Relaxed surfaces of LaN2Ca2 (P-3m1)

Miller indices refer to the conventional cell with roughly a = 3.6 Å, c = 9.3 Å. A slab's termination, or an adsorbate's site, needn't be the most stable one. Unless it was free, the lattice is the bulk crystal's, which may come from another functional.

A (0001) slab (4 Ca, 2 La and 4 N atoms), relaxed in r2SCAN+rVV10:
10
Lattice="3.6638 0 0 -1.8319 3.1729 0 0 0 30.6405" pbc="T T F"
Ca 0 2.115 7.911
N 1.832 1.058 9.045
La 0 0 10.684
N 0 2.115 12.15
Ca 1.832 1.058 13.469
Ca 0 2.115 17.171
N 1.832 1.058 18.491
La 0 0 19.957
N 0 2.115 21.596
Ca 1.832 1.058 22.729

A (10-13) slab (12 Ca, 6 La and 12 N atoms), relaxed in r2SCAN+rVV10:
30
Lattice="3.6638 0 0 1.8319 13.4116 0 0 0 33.7372" pbc="T T F"
Ca 1.832 4.23 8.079
N 3.664 4.054 9.471
Ca 3.664 1.825 10.095
La 1.832 4.554 11.366
N 1.832 1.9 11.648
Ca 3.664 12.924 12.308
N 3.664 4.543 13.038
La 3.664 2.203 13.528
N 1.832 12.882 13.851
Ca 1.832 10.597 14.558
Ca 1.832 4.959 14.686
N 1.832 2.479 15.356
La 3.664 13.348 15.758
N 3.664 10.707 16.165
Ca 3.664 8.274 16.79
Ca 3.664 2.685 16.947
N 3.664 0.252 17.572
La 1.832 11.022 17.979
N 1.832 8.48 18.381
Ca 1.832 6 19.051
Ca 1.832 0.362 19.179
N 3.664 11.488 19.886
La 3.664 8.756 20.209
N 3.664 6.416 20.699
Ca 1.832 11.446 21.429
N 1.832 9.058 22.089
La 1.832 6.405 22.371
Ca 3.664 9.134 23.642
N 3.664 6.905 24.266
Ca 1.832 6.729 25.658

A (01-13) slab (12 Ca, 6 La and 12 N atoms), relaxed in r2SCAN+rVV10:
30
Lattice="3.6638 0 0 -1.8319 13.4116 0 0 0 27.7767" pbc="T T F"
Ca 0 3.259 7.879
N 1.832 1.754 8.179
La 1.832 13.333 8.351
Ca 1.832 10.046 8.884
N 0 11.556 8.86
Ca 1.832 5.706 10.047
N 0 4.144 10.117
La 1.832 2.222 10.569
N 0 0.406 10.815
Ca 0 12.195 11.102
Ca 0 7.963 12.282
N 1.832 6.314 12.439
La 0 4.503 12.772
N 1.832 2.64 13.163
Ca 0 1.033 13.289
Ca 1.832 10.227 14.488
N 0 8.62 14.614
La 1.832 6.757 15.005
N 0 4.946 15.337
Ca 1.832 3.297 15.495
Ca 0 12.476 16.674
N 1.832 10.854 16.962
La 0 9.038 17.208
Ca 0 5.554 17.73
N 1.832 7.116 17.66
Ca 0 1.214 18.892
N 0 13.116 18.917
La 1.832 11.339 19.426
N 0 9.506 19.598
Ca 1.832 8.001 19.898
